Relaxed surfaces of BiLaGa2O6 (Cmc21)

Miller indices refer to the conventional cell with roughly a = 7.8 Å, b = 7.8 Å, c = 7.9 Å. A slab's termination, or an adsorbate's site, needn't be the most stable one. Unless it was free, the lattice is the bulk crystal's, which may come from another functional.

A (110) slab (4 Bi, 8 Ga, 4 La and 24 O atoms), relaxed in r2SCAN with the first 16 atoms held:
40
Lattice="5.4813 0 0 0 7.8933 0 0 0 26.1579" pbc="T T F"
Bi 0.159 1.646 11.48
O 2.433 1.936 11.509
Ga 2.665 3.874 11.666
Ga 2.74 7.821 11.69
O 2.972 5.882 11.848
Bi 5.247 5.592 11.876
O 4.329 3.728 12.8
O 4.273 0.282 12.857
O 1.597 0.004 13.301
O 1.596 3.95 13.302
O 5.291 5.882 14.15
La 2.825 1.931 14.315
Ga 5.45 7.821 14.382
Ga 5.475 3.874 14.456
La 2.619 5.878 14.523
O 0.152 1.936 14.687
O 1.592 3.882 7.971
O 1.59 7.777 7.991
O 5.053 5.832 8.716
La 2.559 1.89 8.825
La 2.61 5.816 8.931
Ga 0.043 7.665 9.033
Ga 0.05 3.943 9.051
O 0.067 1.903 9.165
O 3.804 3.841 9.947
O 3.823 0.019 9.954
O 1.116 4.208 10.603
O 1.073 7.657 10.67
O 3.856 0.119 15.437
O 3.777 3.811 15.421
O 1.062 4.271 16.183
O 1.091 7.666 16.216
O 3.149 5.927 16.931
Bi 0.101 1.635 16.983
Ga 2.752 3.839 17.024
Ga 2.887 7.878 17.048
O 2.323 1.907 17.054
Bi 5.071 5.704 17.839
O 4.337 7.885 18.212
O 4.014 3.939 18.358

A (010) slab (6 Bi, 12 Ga, 6 La and 36 O atoms), relaxed in r2SCAN with the first 26 atoms held:
60
Lattice="7.7785 0 0 0 7.8933 0 0 0 27.2283" pbc="T T F"
La 0 1.931 11.537
O 1.586 0.004 11.682
O 6.193 0.004 11.682
O 1.586 3.95 11.683
O 6.193 3.95 11.683
La 0 5.878 11.829
Bi 3.889 5.592 11.962
O 3.889 0.282 13.344
O 3.889 3.728 13.265
O 2.255 5.882 13.544
O 5.523 5.882 13.544
Ga 1.91 3.874 13.632
Ga 5.869 3.874 13.632
Ga 1.98 7.821 13.596
Ga 5.799 7.821 13.596
O 1.634 1.936 13.684
O 6.145 1.936 13.684
O 0 4.228 13.884
O 0 7.674 13.964
Bi 0 1.646 15.267
La 3.889 1.931 15.399
O 2.304 0.004 15.545
O 5.475 0.004 15.545
O 2.304 3.95 15.546
O 5.475 3.95 15.546
La 3.889 5.878 15.692
O 5.72 4.351 7.84
O 5.723 7.369 7.807
Bi 7.457 5.827 8.091
La 4.1 5.879 8.168
O 1.953 5.882 9.336
O 0.132 7.825 9.347
O 0.131 3.924 9.384
Ga 5.984 0.032 9.621
Ga 5.915 3.799 9.669
Ga 1.926 7.824 9.841
O 2.121 1.92 9.906
O 5.779 1.916 9.896
Ga 1.956 3.862 9.851
O 3.88 4.07 9.94
O 6.166 5.889 9.869
O 3.872 7.754 9.936
Bi 3.96 1.71 11.254
Bi 7.707 5.657 15.974
O 0.009 0.123 17.289
O 0.018 3.807 17.292
O 1.769 5.867 17.322
O 5.889 5.862 17.332
O 5.502 1.943 17.359
Ga 1.963 3.877 17.388
Ga 1.933 7.808 17.377
Ga 5.683 3.979 17.607
Ga 5.753 7.746 17.56
O 3.759 7.871 17.845
O 1.936 1.936 17.892
O 3.758 3.878 17.881
Bi 4.21 1.881 19.137
La 7.568 1.932 19.06
O 5.947 0.404 19.388
O 5.945 3.422 19.421

A (112) slab (8 Bi, 16 Ga, 8 La and 48 O atoms), relaxed in r2SCAN with the first 29 atoms held:
80
Lattice="5.4813 0 0 -0.0759 13.5084 0 0 0 28.5635" pbc="T T F"
Ga 2.74 4.396 11.917
Ga 2.627 11.169 11.902
La 2.619 0.962 11.995
O 0.114 7.585 12.095
O 4.291 10.164 12.447
O 1.597 3.133 12.92
O 4.273 3.656 12.886
O 1.558 9.887 12.92
Bi 0.159 5.57 13.188
O 2.433 5.717 13.44
Bi 5.209 12.003 13.42
Ga 5.45 2.212 13.489
Ga -0.045 8.905 13.533
O 2.934 12.196 13.638
O 3.847 1.32 14.226
O 3.808 8.073 14.226
O 1.114 0.783 14.338
O 1.132 7.875 14.711
O 5.253 10.327 14.984
La 2.825 3.437 15.076
Ga 2.665 6.721 15.105
Ga 2.702 13.456 15.119
La 2.581 10.022 15.198
O 0.152 3.137 15.298
O 4.329 5.716 15.649
O 1.596 5.439 16.123
O 1.559 12.193 16.123
O 4.235 12.717 16.089
Bi 0.196 1.122 16.391
O 2.685 10.189 7.678
O 1.714 3.453 8.169
La 2.589 12.21 8.612
O 4.112 1.002 8.753
O 5.026 5.301 8.82
O 0.12 12.151 8.845
Ga 2.673 2.113 8.934
La 2.665 5.511 8.891
Ga 2.591 8.892 8.896
O 1.415 7.483 9.334
O 4.043 8.015 9.573
O 1.57 0.849 9.7
Bi 0.017 3.517 9.932
Ga 5.305 0.148 10.054
Ga 5.307 6.788 10.177
O 2.21 10.086 10.314
Bi -0.034 10.53 10.288
O 3.161 3.25 10.382
O 3.72 12.348 10.776
O 1.095 5.162 10.976
O 3.752 5.833 11.079
O 1.006 12.14 11.386
O 5.092 1.136 11.685
La 2.742 7.885 12.086
O 2.433 1.317 16.603
Ga 5.425 4.536 16.762
O 2.962 7.767 16.803
Bi 5.177 7.857 16.832
Ga -0.028 11.166 16.797
O 3.756 3.573 17.224
O 1.178 9.763 17.288
O 3.798 10.327 17.301
O 5.157 5.987 18.127
O 0.995 3.64 18.233
La 2.857 12.511 18.204
La 2.666 5.633 18.288
Ga 2.886 2.331 18.459
Ga 2.672 9.115 18.463
O 0.06 12.063 18.567
O 4.344 1.05 18.794
O 4.43 8.395 19.114
O 1.77 0.98 19.222
O 1.731 7.65 19.312
Ga 0.207 0.227 19.704
Ga 0.047 7.045 19.712
O 2.374 10.628 19.7
O 3.382 3.683 19.775
Bi 5.437 3.627 20.207
Bi 0.338 10.714 20.274
O 0.088 5.614 20.812
O 0.18 12.626 21.127

A (201) slab (6 Bi, 12 Ga, 6 La and 36 O atoms), relaxed in r2SCAN with the first 22 atoms held:
60
Lattice="7.7248 0 0 3.8624 8.7995 0 0 0 25.9801" pbc="T T F"
Bi 7.446 5.016 11.183
La 3.716 5.272 11.309
O 5.724 0.739 11.59
O 3.862 2.843 11.879
Ga 1.913 2.631 12.136
O 9.306 6.884 12.103
Ga 5.776 2.6 12.199
O 6.064 7.333 12.324
O 7.724 2.525 12.523
O 5.863 4.554 12.776
Bi 8.004 8.557 12.927
La 0.146 0.013 13.053
O 2.001 4.28 13.334
O 3.863 6.383 13.624
O 2.281 1.625 13.847
Ga 9.674 6.14 13.943
Ga 5.811 6.171 13.88
O 5.523 2.074 14.069
O 7.725 6.066 14.268
O 9.586 8.095 14.521
Bi 3.584 3.297 14.671
La 7.578 3.553 14.797
O 6.794 5.07 7.433
La 7.595 7.107 7.986
O 1.813 2.579 8.114
O 5.767 8.586 8.591
O 5.528 0.161 8.716
Ga 5.696 4.505 8.702
Ga 2.069 4.236 8.807
O 3.942 4.067 8.871
O 9.336 5.988 9.012
Bi 8.163 1.268 9.077
La 3.959 1.629 9.622
O 5.84 5.988 9.89
O 6.295 3.335 10.112
Ga 9.656 7.945 10.343
O 7.68 7.994 10.297
Ga 5.756 7.838 10.474
O 1.752 3.854 10.632
O 3.795 7.703 10.61
O 1.747 1.052 10.901
O 7.68 1.081 15.199
O 5.707 7.813 15.163
O 5.602 4.927 15.434
Ga 5.732 0.883 15.601
Ga 1.917 0.982 15.769
O 9.954 5.702 15.788
O 3.834 0.861 15.931
O 1.858 2.9 16.155
La 7.941 7.047 16.621
Bi 4.271 7.179 16.682
O 6.345 2.809 16.992
Ga 2.149 4.439 17.217
O 6.037 0.001 17.343
Ga 5.593 4.54 17.291
O 1.178 0.403 17.497
O 8.24 4.996 17.726
O 3.844 4.42 17.839
O 5.925 6.327 17.762
Bi 7.217 1.406 18.314

A (101) slab (8 Bi, 16 Ga, 8 La and 48 O atoms), relaxed in r2SCAN with the first 32 atoms held:
80
Lattice="7.7248 0 0 0 11.0819 0 0 0 26.3722" pbc="T T F"
O 0.001 1.62 11.527
O 3.862 7.16 11.527
Bi 4.141 3.902 11.55
Bi 7.446 9.443 11.55
Ga 1.949 1.338 11.704
Ga 1.913 6.879 11.704
Ga 5.811 1.288 11.754
La 0.146 4.105 11.751
Ga 5.776 6.829 11.754
La 3.716 9.646 11.751
O 3.863 1.116 12.039
O -0.001 6.656 12.039
O 5.724 2.962 12.918
O 5.863 8.503 12.918
O 2.281 5.385 13.012
O 1.582 10.926 13.012
O 6.064 0.201 13.363
O 1.861 2.525 13.36
O 5.523 5.742 13.363
O 2.001 8.066 13.36
Bi 0.279 1.172 14.321
O -0.001 4.431 14.297
Bi 3.584 6.713 14.321
O 3.863 9.972 14.297
La 4.009 1.375 14.521
Ga 1.913 4.1 14.524
Ga 5.776 4.149 14.475
La 7.578 6.916 14.521
Ga 1.949 9.641 14.524
Ga 5.811 9.69 14.475
O 3.862 3.927 14.809
O 0.001 9.468 14.809
O 1.81 2.648 7.782
O 2.053 8.189 7.782
O 5.759 0.744 7.922
O 5.828 6.285 7.922
O 4.268 3.954 8.333
O 7.319 9.495 8.333
Bi 3.916 1.867 8.653
Bi 7.671 7.408 8.653
Ga 5.908 4.657 8.81
Ga 5.679 10.198 8.81
Ga 1.755 4.033 8.943
Ga 2.108 9.574 8.943
La 0.041 1.474 8.958
La 3.821 7.015 8.958
O 7.558 3.913 9.098
O 4.029 9.454 9.098
O 1.811 0.072 9.814
O 2.052 5.613 9.814
O 5.364 2.468 10.252
O 6.223 8.009 10.252
O 2.134 2.871 10.475
O 1.728 8.412 10.475
O 5.668 5.227 10.609
O 5.919 10.768 10.609
O 1.833 0.228 15.557
O 5.985 2.532 15.586
O 2.029 5.769 15.557
O 5.603 8.073 15.586
O 1.647 2.947 16
O 2.216 8.488 16
O 5.608 5.397 16.322
O 5.979 10.938 16.322
O 3.745 1.512 17.07
O 0.117 7.053 17.07
Ga 5.698 1.449 17.188
Ga 5.889 6.99 17.188
Ga 2.037 0.865 17.342
La 3.901 3.983 17.326
Ga 1.825 6.406 17.342
La 7.686 9.523 17.326
Bi 0.115 3.606 17.414
Bi 3.747 9.147 17.414
O 0.4 1.526 17.871
O 3.462 7.067 17.871
O 5.696 2.833 18.35
O 1.853 4.769 18.254
O 5.891 8.374 18.35
O 2.009 10.31 18.254
